Relaxed point defects in ZnAu2O4 (C2/m)

Each is one defect in a periodic cell, named by the atoms that it adds and removes. Nearby atoms may have rearranged, and its site needn't be the most stable one. Unless it was free, the lattice is the bulk crystal's, which may come from another functional.

O in place of one Au atom (Au19O41Zn10, charge -2, atomic moments summing to 0.9 μB), loosely relaxed in r2SCAN:
70
Lattice="7.1041 2.6454 -5.9052 -5.5437 7.9363 -0.0002 3.9833 7.9363 5.9056" pbc="T T T"
O 3.017 9.294 -5.467
Zn 4.693 5.299 -4.965
Au 8.073 5.273 -4.032
Au 2.527 7.936 -4.034
O 4.928 3.996 -3.389
O -0.618 9.173 -3.378
O 4.971 6.549 -3.335
O 4.944 9.296 -3.224
Au 0.773 10.559 -2.992
Au 0.789 5.288 -2.937
Au 6.373 7.908 -2.93
O 2.178 3.923 -2.563
O 2.144 9.199 -2.57
O 7.756 9.291 -2.561
O 2.157 11.912 -2.593
O 7.753 6.514 -2.524
O 2.174 6.673 -2.544
O 4.932 10.205 -2.21
Au 4.595 5.249 -1.884
Au -0.972 7.919 -1.887
Zn 2.389 2.653 -0.951
Zn 7.803 10.579 -0.983
Zn 2.448 7.995 -0.93
Zn 2.477 13.127 -0.939
O -1.492 9.267 -0.505
O 4.051 3.939 -0.449
O -1.454 3.986 -0.412
O 4.109 6.518 -0.417
O -1.471 6.619 -0.395
O 9.583 9.288 -0.43
O 4.139 14.625 -0.409
O 4.01 12.045 -0.283
O 3.957 9.048 -0.193
Au 0.001 5.298 0.014
Au 5.51 7.871 0.037
Au -0.031 10.566 -0.013
Au 11.046 10.592 -0.013
Au 5.525 13.254 0.013
O 1.464 3.984 0.432
O 1.47 6.603 0.421
O 6.952 9.228 0.435
O -4.13 9.268 0.378
O 1.393 9.252 0.414
O 1.421 11.863 0.439
O 6.964 11.898 0.416
O 1.509 14.517 0.398
O 7.056 14.554 0.422
Zn 3.139 5.291 0.949
Zn -2.426 8.014 0.949
Zn 3.331 10.587 0.861
Zn 3.114 15.838 0.929
Au 0.948 7.933 1.857
Au 6.481 10.575 1.862
Au 0.97 13.213 1.871
O -2.13 9.313 2.325
O 3.371 6.594 2.545
O 3.365 9.325 2.574
O 3.403 11.843 2.572
O -2.155 12 2.55
O 3.379 14.567 2.564
Au -0.794 10.591 2.891
Au 4.753 7.952 2.953
O 0.576 9.216 3.312
O 0.612 14.519 3.34
O 6.133 9.317 3.351
O 0.594 11.973 3.383
Au 3.01 10.587 4.041
Au -2.507 13.267 4.034
Zn 0.829 13.237 4.957
O 2.471 9.253 5.472

Zn in place of one O atom (Au20O39Zn11, charge +2), loosely relaxed in r2SCAN:
70
Lattice="7.1041 2.6454 -5.9052 -5.5437 7.9363 -0.0002 3.9833 7.9363 5.9056" pbc="T T T"
O 2.902 9.234 -5.56
Zn 4.627 5.331 -4.97
Au 2.43 7.947 -4.09
Zn 3.367 10.639 -4.075
Au 7.765 5.087 -4.008
O 4.796 4.094 -3.376
O 4.84 6.617 -3.304
O -0.58 9.287 -3.302
O 5.097 9.34 -3.345
Au 0.788 10.848 -3.11
Au 0.764 5.34 -2.919
Au 6.332 7.84 -2.912
O 2.278 9.49 -2.796
O 7.756 9.222 -2.571
O 2.137 3.961 -2.524
O 2.09 6.794 -2.522
O 7.483 6.267 -2.444
Au 4.512 5.318 -1.851
Au -0.928 7.976 -1.881
Au 4.685 10.565 -1.797
Zn 7.85 10.566 -0.964
Zn 2.346 2.683 -0.909
Zn 2.454 7.929 -0.925
Zn 2.432 13.334 -0.773
O 9.496 9.229 -0.47
O 4.084 3.95 -0.421
O -1.475 3.978 -0.416
O -1.386 6.596 -0.447
O 4.083 6.617 -0.372
O -1.39 9.275 -0.391
O 4.089 9.254 -0.411
O 4.039 11.901 -0.45
O 4.057 14.552 -0.399
Au 0.043 5.238 0.005
Au 0.049 10.615 -0.033
Au 5.499 13.216 0.008
Au 5.533 7.94 0.055
O -4.276 9.249 0.332
O 1.513 6.553 0.425
O 1.506 9.257 0.4
O 1.492 11.939 0.419
O 6.941 11.898 0.417
O 6.944 14.519 0.44
O 1.457 3.928 0.526
O 6.962 9.284 0.461
O 1.454 14.613 0.522
Zn 3.138 5.233 0.98
Zn 3.147 10.59 0.987
Zn 3.112 15.952 1.001
Zn -1.333 7.897 1.061
Au 1.061 7.891 1.877
Au 6.458 10.608 1.908
Au 0.952 13.24 1.904
O -2.132 9.153 2.544
O 3.37 6.558 2.568
O 3.347 9.294 2.566
O -2.181 11.919 2.584
O 3.402 11.876 2.571
O 3.376 14.646 2.551
Au -0.771 10.588 2.95
Au 4.758 7.94 2.967
O 0.596 9.172 3.325
O 6.123 9.335 3.39
O 0.602 11.939 3.356
O 0.603 14.509 3.376
Au 2.987 10.589 4.028
Au -2.567 13.204 4.029
Zn 0.858 13.249 4.961
O 2.405 9.253 5.428
Au 3.829 7.902 5.77

Zn in place of one O atom (Au20O39Zn11, charge -2), loosely relaxed in r2SCAN:
70
Lattice="7.1041 2.6454 -5.9052 -5.5437 7.9363 -0.0002 3.9833 7.9363 5.9056" pbc="T T T"
O 3 9.262 -5.495
Zn 4.734 5.272 -4.959
Au 8.016 5.157 -4.03
Au 2.523 7.935 -4.047
O 5.434 9.269 -3.833
O 4.95 6.583 -3.385
O -0.63 9.259 -3.419
O 5.04 4.073 -3.333
Au 6.52 7.774 -3.09
Au 0.979 10.706 -2.885
O 2.188 3.954 -2.613
O 2.165 6.673 -2.567
O 2.25 9.197 -2.532
O 7.596 6.26 -2.375
Zn 3.376 11.548 -2.324
Au -0.987 7.975 -1.978
Au 4.753 9.537 -1.975
Au 4.6 5.323 -1.883
Zn 2.336 2.708 -0.969
Zn 7.856 10.515 -1.005
Zn 2.391 7.939 -0.918
Zn 2.393 13.4 -0.67
O -1.497 6.639 -0.557
O -1.462 4.014 -0.454
O 4.073 3.983 -0.465
O -1.493 9.309 -0.548
O 9.571 9.297 -0.468
O 4.042 6.583 -0.389
O 3.888 12.05 -0.449
O 4.116 14.651 -0.37
Au -0.001 5.358 -0.112
O 3.977 9.189 -0.135
Au -0.042 10.599 -0.037
Au 5.502 13.237 -0.027
Au 5.494 7.883 0.149
O 1.505 4.112 0.247
O -4.089 9.24 0.298
O 1.439 6.671 0.359
O 6.972 9.231 0.439
O 1.402 9.293 0.42
O 6.963 11.892 0.37
O 7.003 14.515 0.426
O 1.397 11.912 0.485
O 1.452 14.578 0.588
Zn -2.37 8.008 0.819
Zn 3.07 5.249 0.905
Zn 3.118 10.651 0.93
Zn 3.169 15.967 0.967
Au 0.95 7.929 1.839
Au 6.498 10.591 1.848
Au 0.906 13.209 1.961
O -2.192 9.2 2.41
O 3.393 6.543 2.511
O 3.372 11.87 2.542
O 3.384 14.596 2.501
O 3.324 9.316 2.569
O -2.205 11.943 2.552
Au -0.843 10.544 2.924
Au 4.771 13.241 2.916
Au 4.717 7.957 2.965
O 0.764 6.539 3.265
O 0.529 9.154 3.345
O 6.085 9.351 3.346
O 0.533 11.917 3.408
O 0.542 14.51 3.402
Au 2.99 10.601 4.025
Au -2.528 13.247 4.015
Zn 0.837 13.236 4.988
O 2.491 9.276 5.46
Au 3.957 7.942 5.869

Zn in place of one O atom (Au20O39Zn11, charge +1, atomic moments summing to 0.9 μB), loosely relaxed in r2SCAN:
70
Lattice="7.1041 2.6454 -5.9052 -5.5437 7.9363 -0.0002 3.9833 7.9363 5.9056" pbc="T T T"
O 2.907 9.219 -5.546
Zn 4.658 5.323 -4.959
Au 2.439 7.929 -4.079
Au 7.797 5.114 -3.98
Zn 3.337 10.641 -4.042
O 4.816 4.096 -3.366
O 5.095 9.354 -3.368
O 4.839 6.626 -3.311
O -0.62 9.25 -3.325
Au 0.807 10.826 -3.064
Au 0.762 5.322 -2.925
Au 6.327 7.856 -2.911
O 2.29 9.438 -2.759
O 7.746 9.234 -2.558
O 2.139 3.951 -2.522
O 2.086 6.772 -2.516
O 7.484 6.308 -2.411
Au 4.509 5.327 -1.858
Au -0.958 7.954 -1.9
Au 4.687 10.576 -1.804
Zn 7.857 10.568 -0.958
Zn 2.352 2.671 -0.899
Zn 2.446 7.938 -0.929
Zn 2.43 13.334 -0.771
O 9.495 9.23 -0.47
O -1.465 3.977 -0.42
O 4.076 3.961 -0.431
O -1.401 6.591 -0.432
O 4.065 6.626 -0.377
O -1.404 9.278 -0.422
O 4.085 9.262 -0.413
O 4.037 11.911 -0.447
O 4.063 14.555 -0.399
Au 0.045 5.248 0.002
Au 5.527 7.942 0.042
Au 0.048 10.619 -0.047
Au 5.51 13.216 -0.003
O -4.246 9.24 0.348
O 1.507 6.567 0.42
O 1.513 9.256 0.395
O 1.5 11.945 0.424
O 6.95 11.899 0.423
O 6.96 14.509 0.442
O 1.486 3.962 0.477
O 6.956 9.283 0.455
O 1.447 14.61 0.524
Zn 3.132 5.235 0.959
Zn -1.347 7.931 1.048
Zn 3.138 10.585 0.971
Zn 3.105 15.944 0.997
Au 1.049 7.899 1.876
Au 6.469 10.604 1.909
Au 0.959 13.241 1.91
O -2.121 9.17 2.53
O 3.362 14.61 2.543
O 3.36 6.556 2.555
O 3.337 9.287 2.558
O -2.174 11.927 2.574
O 3.402 11.859 2.56
Au 4.744 7.937 2.971
Au -0.765 10.597 2.951
O 0.599 9.184 3.336
O 6.103 9.334 3.39
O 0.608 11.945 3.367
O 0.587 14.504 3.383
Au 2.987 10.582 4.025
Au -2.57 13.207 4.024
Zn 0.864 13.246 4.976
O 2.417 9.253 5.434
Au 3.843 7.899 5.784

Zn in place of one O atom (Au20O39Zn11, charge -1, atomic moments summing to 0.9 μB), loosely relaxed in r2SCAN:
70
Lattice="7.1041 2.6454 -5.9052 -5.5437 7.9363 -0.0002 3.9833 7.9363 5.9056" pbc="T T T"
O 3.006 9.266 -5.521
Zn 4.682 5.287 -4.982
Au 2.522 7.968 -4.058
Au 7.976 5.088 -4.02
O 5.43 9.258 -3.822
O 4.96 4.081 -3.369
O 4.947 6.58 -3.385
O -0.586 9.29 -3.375
Au 6.521 7.761 -3.097
Au 0.942 10.771 -2.989
O 2.171 3.964 -2.59
O 2.153 6.723 -2.564
O 2.255 9.295 -2.589
O 7.587 6.225 -2.396
Zn 3.468 11.545 -2.309
Au -0.957 7.981 -1.959
Au 4.745 9.496 -1.969
Au 4.586 5.323 -1.886
Zn 2.342 2.707 -0.956
Zn 7.851 10.521 -1.013
Zn 2.384 7.956 -0.934
Zn 2.393 13.406 -0.664
O -1.468 6.627 -0.568
O 4.059 3.983 -0.461
O -1.479 9.302 -0.532
O 9.566 9.299 -0.472
O -1.477 4.005 -0.442
O 4.069 6.583 -0.386
O 3.881 12.045 -0.443
O 4.106 14.653 -0.371
Au 0 5.326 -0.087
O 3.977 9.175 -0.127
Au -0.042 10.599 -0.041
Au 5.487 13.241 -0.023
Au 5.503 7.883 0.161
O -4.094 9.22 0.303
O 1.451 4.024 0.369
O 1.464 6.629 0.355
O 1.396 9.283 0.402
O 6.943 11.892 0.366
O 6.979 14.519 0.434
O 6.97 9.239 0.463
O 1.395 11.906 0.475
O 1.456 14.585 0.591
Zn -2.356 7.984 0.815
Zn 3.076 5.245 0.925
Zn 3.119 10.642 0.947
Zn 3.175 15.996 0.979
Au 0.963 7.908 1.827
Au 6.485 10.604 1.861
Au 0.914 13.209 1.958
O -2.189 9.225 2.363
O 3.406 6.545 2.519
O 3.4 14.629 2.498
O 3.337 9.321 2.575
O -2.202 11.939 2.563
O 3.381 11.883 2.551
Au -0.831 10.544 2.916
Au 4.769 13.265 2.93
Au 4.732 7.958 2.968
O 0.771 6.524 3.252
O 0.532 9.139 3.322
O 6.1 9.354 3.353
O 0.543 11.914 3.405
O 0.561 14.513 3.396
Au 2.996 10.604 4.029
Au -2.525 13.246 4.018
Zn 0.839 13.231 4.975
O 2.487 9.27 5.454
Au 3.952 7.936 5.849

Au in place of one O atom (Au21O39Zn10, charge -1), loosely relaxed in r2SCAN:
70
Lattice="7.1041 2.6454 -5.9052 -5.5437 7.9363 -0.0002 3.9833 7.9363 5.9056" pbc="T T T"
O 2.989 9.239 -5.484
Zn 4.761 5.286 -4.974
Au 2.495 7.911 -4.05
Au 8.091 5.251 -4.019
O 4.932 9.253 -3.464
O 4.853 4.022 -3.372
O 4.941 6.547 -3.375
O -0.881 9.168 -3.422
Au 6.318 7.926 -3.023
Au 0.61 10.51 -3.007
O 2.168 3.925 -2.588
O 2.181 6.632 -2.574
O 7.712 6.626 -2.568
O 2.02 9.142 -2.587
O 7.678 9.317 -2.606
Au 4.567 5.289 -1.88
Au -1.053 7.913 -1.911
Au 4.815 10.465 -1.909
Au 2.466 11.644 -1.884
Zn 2.37 2.661 -0.96
Zn 2.374 7.921 -0.977
Zn 7.952 10.577 -0.982
Zn 2.299 13.775 -0.828
O 4.057 9.205 -0.508
O -1.513 9.279 -0.484
O 9.585 9.271 -0.459
O -1.416 3.98 -0.45
O 4.083 3.966 -0.439
O -1.476 6.607 -0.423
O 4.057 6.59 -0.411
O 4.258 11.783 -0.421
O 4.118 14.576 -0.389
Au 0.029 5.318 -0.059
Au 5.49 7.94 0.018
Au -0.002 10.588 -0.015
Au 5.593 13.23 -0.003
O 1.536 4.07 0.282
O 6.935 9.294 0.348
O 1.45 6.653 0.384
O -4.056 9.218 0.41
O 1.497 9.277 0.398
O 7.042 11.917 0.4
O 7.054 14.546 0.424
O 1.463 11.938 0.508
O 1.432 14.664 0.608
Zn 3.11 5.254 0.916
Zn -2.416 7.962 0.883
Zn 3.124 10.577 0.929
Zn 3.165 15.915 0.947
Au 0.973 7.956 1.838
Au 6.472 10.593 1.834
Au 0.947 13.244 1.961
O 3.368 6.536 2.523
O -1.988 9.127 2.516
O 3.348 9.303 2.52
O 3.386 11.853 2.531
O 3.375 14.572 2.535
O -2.145 11.922 2.559
Au 4.719 7.938 2.943
Au 4.764 13.218 2.942
Au -0.728 10.58 2.96
O 0.669 9.227 3.341
O 6.049 9.346 3.333
O 0.61 11.961 3.415
O 0.552 14.529 3.428
Au 3.031 10.584 4.009
Au -2.515 13.224 4.014
Zn 0.853 13.246 5.001
O 2.531 9.27 5.466
Au 3.981 7.932 5.89

Au in place of one Zn atom (Au21O40Zn9, charge +1), loosely relaxed in r2SCAN:
70
Lattice="7.1041 2.6454 -5.9052 -5.5437 7.9363 -0.0002 3.9833 7.9363 5.9056" pbc="T T T"
O 2.924 9.187 -5.536
Zn 4.71 5.283 -4.948
Au 8.025 5.307 -4.056
Au 2.482 7.912 -4.054
O -0.59 9.211 -3.38
O 4.93 4.006 -3.339
O 4.962 6.56 -3.339
O 4.906 9.278 -3.341
Au 6.35 7.93 -2.952
Au 0.784 10.584 -2.956
O 2.157 3.919 -2.567
O 2.171 6.648 -2.554
O 7.722 6.579 -2.555
O 2.165 9.203 -2.58
O 7.719 9.319 -2.558
O 2.157 11.965 -2.574
Au 4.585 5.285 -1.867
Au -0.955 7.942 -1.929
Au 4.529 10.574 -1.828
Zn 2.301 2.656 -0.962
Zn 2.391 7.926 -0.969
Zn 2.387 13.241 -0.963
Zn 7.962 10.588 -0.948
O 4.07 3.95 -0.431
O -1.479 4.009 -0.429
O -1.461 6.615 -0.433
O 4.088 6.621 -0.426
O 4.075 9.249 -0.409
O -1.449 9.275 -0.428
O 9.615 9.256 -0.435
O 4.06 11.892 -0.41
O 4.078 14.52 -0.441
Au 0.012 5.298 -0.002
Au 5.549 7.936 -0.002
Au 0.019 10.605 0.002
Au 11.068 10.583 -0.004
Au 5.537 13.202 -0.008
O 1.455 3.999 0.431
O 1.488 6.611 0.424
O -4.175 9.328 0.372
O 1.493 9.288 0.424
O 7.008 9.252 0.421
O 1.461 11.921 0.414
O 6.997 11.894 0.417
O 6.991 14.504 0.432
O 1.464 14.563 0.421
Zn 3.153 15.874 0.911
Zn 3.168 5.299 0.955
Zn 3.137 10.574 0.993
Au -1.827 7.94 1.07
Au 1.033 7.946 1.881
Au 6.504 10.576 1.866
Au 0.96 13.239 1.863
O 3.386 14.6 2.531
O 3.396 6.568 2.57
O -2.197 9.235 2.572
O 3.388 9.305 2.593
O -2.154 11.949 2.553
O 3.367 11.864 2.566
Au -0.757 10.593 2.947
Au 4.765 13.225 2.948
Au 4.782 7.938 2.963
O 0.625 9.221 3.348
O 6.174 9.304 3.349
O 0.603 11.958 3.336
O 0.63 14.506 3.346
Au -2.516 13.22 4.032
Au 3.017 10.597 4.052
Zn 0.73 13.223 4.955
O 2.509 9.271 5.495

Au in place of one Zn atom (Au21O40Zn9, charge -1), loosely relaxed in r2SCAN:
70
Lattice="7.1041 2.6454 -5.9052 -5.5437 7.9363 -0.0002 3.9833 7.9363 5.9056" pbc="T T T"
O 2.928 9.179 -5.558
Zn 4.715 5.295 -4.948
Au 2.502 7.917 -4.063
Au 8.049 5.295 -4.038
O -0.587 9.228 -3.467
O 4.925 4.015 -3.354
O 4.96 6.558 -3.336
O 4.923 9.283 -3.213
O 4.938 11.874 -3.218
Au 0.777 10.586 -2.98
Au 6.346 7.92 -2.908
O 2.178 6.652 -2.562
O 2.148 9.2 -2.592
O 2.146 11.957 -2.556
O 2.162 3.91 -2.536
O 7.763 6.567 -2.543
O 7.723 9.309 -2.542
Au -0.953 7.933 -2.008
Au 4.57 5.287 -1.873
Au 4.527 10.583 -1.732
Zn 2.375 7.939 -0.958
Zn 7.938 10.587 -0.952
Zn 2.365 2.624 -0.94
Zn 2.408 13.225 -0.95
O -1.432 6.592 -0.531
O -1.429 9.27 -0.522
O 9.609 9.268 -0.46
O 4.103 14.55 -0.453
O -1.475 3.977 -0.415
O 4.048 3.971 -0.439
O 4.068 6.608 -0.427
O 4.021 9.222 -0.33
O 4.039 11.944 -0.325
Au 0.015 5.277 -0.03
Au 5.527 7.929 0.013
Au 0.003 10.614 -0.036
Au 11.067 10.58 -0.007
Au 5.544 13.229 0.012
O 1.469 6.608 0.412
O -4.173 9.323 0.372
O 1.463 9.277 0.414
O 6.987 9.263 0.42
O 1.486 11.918 0.438
O 6.997 11.908 0.432
O 7.025 14.517 0.421
O 1.478 14.568 0.396
O 1.485 3.98 0.451
Zn 3.135 5.287 0.941
Zn 3.147 15.876 0.87
Zn 3.084 10.574 1.002
Au -1.932 7.927 1.052
Au 0.994 7.941 1.878
Au 6.502 10.583 1.877
Au 0.987 13.253 1.86
O 3.417 14.572 2.443
O 3.388 6.57 2.536
O -2.139 11.957 2.547
O 3.362 9.301 2.593
O 3.383 11.849 2.582
Au 4.777 13.216 2.94
Au 4.763 7.943 2.953
Au -0.754 10.604 2.986
O 6.15 9.306 3.346
O 0.636 11.986 3.34
O 0.624 14.53 3.329
O 0.629 9.226 3.361
Au -2.509 13.233 4.012
Au 3.015 10.582 4.062
Zn 0.811 13.25 4.942
O 2.5 9.26 5.504

Zn in place of one Au atom (Au39O80Zn21, charge -1), loosely relaxed in r2SCAN:
140
Lattice="1.5604 10.5817 -5.9054 -11.0874 5.2909 -0.0004 -3.1207 5.2909 11.8109" pbc="T T T"
O -2.507 11.905 -5.476
O -8.037 14.563 -5.486
Au -3.01 10.579 -4.027
Au -8.52 13.25 -4.023
O -6.166 14.57 -3.366
O -0.577 9.213 -3.329
O -6.155 11.838 -3.343
O -0.581 11.942 -3.328
Au -4.786 13.226 -2.968
Au -10.287 10.597 -2.943
Au -10.273 15.87 -2.934
O -3.363 6.563 -2.567
O -8.906 9.217 -2.558
O -3.372 9.303 -2.554
O -3.375 11.855 -2.555
O -8.818 14.568 -2.553
O -8.925 11.993 -2.536
Au -0.948 7.939 -1.856
Au -6.499 10.566 -1.864
Zn -3.134 5.289 -0.958
Zn -8.669 7.927 -0.95
Zn -3.144 10.595 -0.95
Zn -8.627 13.246 -0.915
O -1.454 3.972 -0.416
O -6.981 6.609 -0.433
O -1.453 6.606 -0.417
O -7.003 9.239 -0.416
O -1.467 9.26 -0.413
O -6.992 11.881 -0.41
O -1.463 11.902 -0.41
O -7.044 14.519 -0.432
Au -11.065 5.292 0.004
Au -5.53 7.932 -0.005
Au -11.079 10.578 0.008
Au -0.006 10.578 0.019
Au -5.561 13.233 -0.01
O -4.068 3.957 0.417
O -9.598 6.605 0.413
O -4.066 6.618 0.417
O -9.624 9.256 0.434
O -4.076 9.256 0.427
O -9.617 11.892 0.432
O -4.08 11.92 0.424
O -9.64 14.551 0.431
O -4.101 14.554 0.407
O -9.636 17.183 0.428
Zn -7.829 15.872 0.905
Zn -2.394 2.634 0.963
Zn -7.828 5.291 1.037
Zn -2.402 7.933 0.962
Zn -7.937 10.577 0.965
Zn -2.423 13.225 0.954
Au -4.584 5.287 1.863
Au -10.081 7.914 1.88
Au -4.579 10.584 1.873
Au -10.125 13.22 1.873
Au -4.582 15.874 1.864
Au -10.127 18.515 1.869
O -7.728 6.591 2.542
O -2.159 3.909 2.567
O -2.148 6.651 2.57
O -2.153 9.204 2.569
O -7.717 9.32 2.568
O -7.704 11.868 2.565
O -2.16 11.95 2.569
O -2.16 14.499 2.563
O -7.696 14.607 2.557
O -7.695 17.141 2.555
Au -6.346 7.933 2.939
Au -11.854 10.561 2.961
Au -6.316 13.234 2.952
Au -11.863 15.872 2.966
O -4.96 4.014 3.331
O -10.382 6.596 3.349
O -4.956 6.566 3.328
O -4.936 9.305 3.346
O -4.937 11.86 3.348
O -10.481 14.497 3.349
O -4.929 14.601 3.345
O -10.487 9.171 3.364
O -10.473 11.938 3.35
O -10.484 17.248 3.354
Zn -8.471 5.291 3.878
Au -2.518 2.639 4.045
Au -2.516 7.93 4.042
Au -8.059 10.596 4.042
Au -2.514 13.226 4.044
Au -8.059 15.875 4.033
Zn -4.722 5.294 4.931
Zn -4.701 10.571 4.942
Zn -10.236 13.224 4.95
Zn -10.185 7.915 4.983
Zn -4.689 15.874 4.954
Zn -10.234 18.532 4.96
O -3.035 3.974 5.48
O -8.602 6.644 5.477
O -3.032 6.603 5.484
O -8.554 9.278 5.493
O -3.013 9.261 5.487
O -8.562 11.922 5.491
O -3.02 11.897 5.49
O -8.559 14.546 5.486
O -3.009 14.555 5.493
O -8.565 17.205 5.483
Au -1.567 5.286 5.904
Au -7.119 7.931 5.895
Au -7.093 13.231 5.907
Au -12.644 15.875 5.913
O -5.659 6.612 6.315
O -5.632 9.244 6.324
O -11.188 9.261 6.326
O -11.189 11.896 6.326
O -5.631 11.909 6.325
O -5.624 14.54 6.332
O -11.177 14.559 6.327
O -11.189 17.197 6.342
Zn -3.977 7.936 6.86
Zn -9.508 10.577 6.86
Zn -3.95 13.228 6.869
Zn -9.496 15.871 6.862
Au -6.129 10.577 7.768
Au -11.683 13.231 7.773
O -3.721 6.666 8.467
O -3.697 9.215 8.472
O -9.263 9.296 8.459
O -9.258 11.853 8.455
O -3.711 11.958 8.477
O -9.263 14.585 8.466
Au -7.874 7.932 8.85
Au -13.425 10.583 8.855
Au -7.873 13.222 8.853
O -6.487 6.566 9.25
O -12.037 9.216 9.247
O -6.488 9.304 9.244
O -12.041 11.955 9.244
Au -4.068 7.94 9.946
Au -9.61 10.577 9.933
O -4.569 6.61 11.393
O -10.102 9.256 11.38
Au -8.65 7.932 11.802

One Zn vacancy (Au40O80Zn19, charge -2), loosely relaxed in r2SCAN:
139
Lattice="1.5604 10.5817 -5.9054 -11.0874 5.2909 -0.0004 -3.1207 5.2909 11.8109" pbc="T T T"
O -2.511 11.899 -5.464
Au -8.593 13.214 -4.055
Au -3.018 10.573 -4.025
O -0.618 9.206 -3.346
O -6.141 11.847 -3.336
O -0.612 11.958 -3.343
O -6.153 14.551 -3.306
Au 0.766 10.581 -2.965
Au -10.289 10.573 -2.937
Au -4.769 13.227 -2.926
O -3.38 6.566 -2.571
O -3.355 11.847 -2.552
O -8.958 14.49 -2.578
O -8.924 9.179 -2.544
O -3.385 9.297 -2.55
O -8.89 11.934 -2.548
Au -0.959 7.936 -1.865
Au -6.506 10.579 -1.861
Zn -3.162 5.295 -0.958
Zn -3.149 10.587 -0.951
Zn -8.671 13.229 -0.975
Zn -8.652 7.838 -0.922
O -6.973 6.677 -0.491
O -1.469 3.991 -0.426
O -1.468 6.614 -0.418
O -7 9.267 -0.404
O -1.462 9.267 -0.425
O -7.007 11.903 -0.411
O -1.461 11.904 -0.414
O -7.027 14.533 -0.439
Au -0.002 5.3 0.007
Au -5.534 7.95 -0.023
Au -0.002 10.583 -0.002
Au -5.556 13.231 -0.001
O -9.763 6.69 0.349
O -4.091 3.961 0.403
O -4.084 6.617 0.404
O -9.617 9.289 0.428
O -4.053 9.262 0.445
O -9.628 11.909 0.421
O -4.076 11.927 0.426
O -9.629 14.556 0.411
O -4.096 14.555 0.413
O -9.626 17.187 0.415
Zn -7.932 15.872 0.922
Zn -2.419 2.647 0.951
Zn -2.419 7.937 0.958
Zn -7.947 10.569 0.961
Zn -2.418 13.229 0.954
Au -4.621 5.291 1.846
Au -10.153 7.944 1.846
Au -4.565 10.594 1.878
Au -10.127 13.236 1.863
Au -4.6 15.879 1.861
Au -10.135 18.52 1.858
O -7.719 14.599 2.542
O -7.717 17.139 2.548
O -2.156 3.92 2.564
O -7.708 6.62 2.602
O -2.156 6.661 2.559
O -2.134 9.208 2.568
O -7.7 9.319 2.578
O -7.718 11.861 2.561
O -2.158 11.952 2.564
O -2.205 14.501 2.562
Au -6.335 13.233 2.948
Au -6.324 7.942 2.983
Au -11.856 10.58 2.955
Au -11.853 15.885 2.964
O -4.944 4.021 3.338
O -4.936 6.567 3.333
O -10.514 6.668 3.324
O -4.904 9.318 3.349
O -10.48 11.962 3.342
O -10.468 14.513 3.344
O -4.962 14.611 3.34
O -10.458 9.222 3.351
O -4.947 11.871 3.35
O -10.487 17.274 3.359
Au -2.524 2.648 4.039
Au -8.054 5.294 4
Au -2.514 7.933 4.037
Au -8.07 10.592 4.044
Au -2.539 13.221 4.041
Au -8.072 15.867 4.028
Zn -4.729 5.297 4.928
Zn -10.234 7.931 4.929
Zn -4.694 10.574 4.944
Zn -10.243 13.23 4.95
Zn -4.714 15.887 4.959
Zn -10.224 18.62 4.986
O -3.037 3.976 5.482
O -8.583 6.639 5.467
O -3.034 6.605 5.478
O -8.569 9.269 5.493
O -3.014 9.253 5.491
O -8.577 11.916 5.492
O -3.024 11.883 5.486
O -8.569 14.539 5.48
O -3.066 14.542 5.483
O -8.563 17.178 5.486
Au -1.57 5.288 5.896
Au -7.115 7.944 5.903
Au -7.108 13.225 5.909
Au -12.64 15.865 5.91
Au -1.606 15.874 5.91
Au -7.104 18.501 5.88
O -5.652 6.624 6.32
O -11.194 9.262 6.311
O -5.637 9.252 6.327
O -11.194 11.895 6.313
O -5.639 11.91 6.326
O -11.179 14.549 6.327
O -5.651 14.539 6.326
O -11.172 17.167 6.335
O -11.329 19.762 6.259
Zn -3.97 7.935 6.862
Zn -9.516 10.582 6.877
Zn -3.961 13.223 6.862
Zn -9.504 15.881 6.867
Au -6.145 10.581 7.768
Au -11.694 13.218 7.769
O -3.759 6.665 8.467
O -3.718 9.216 8.463
O -9.292 9.296 8.464
O -9.281 11.861 8.464
O -3.709 11.948 8.475
O -9.276 14.596 8.469
Au -2.372 5.289 8.84
Au -7.901 7.935 8.847
Au -7.893 13.224 8.857
O -6.514 6.568 9.243
O -12.063 9.229 9.212
O -6.515 9.307 9.238
O -12.061 11.929 9.218
Au -4.096 7.948 9.942
Au -9.625 10.58 9.955
O -10.102 9.191 11.316
O -4.617 6.629 11.385
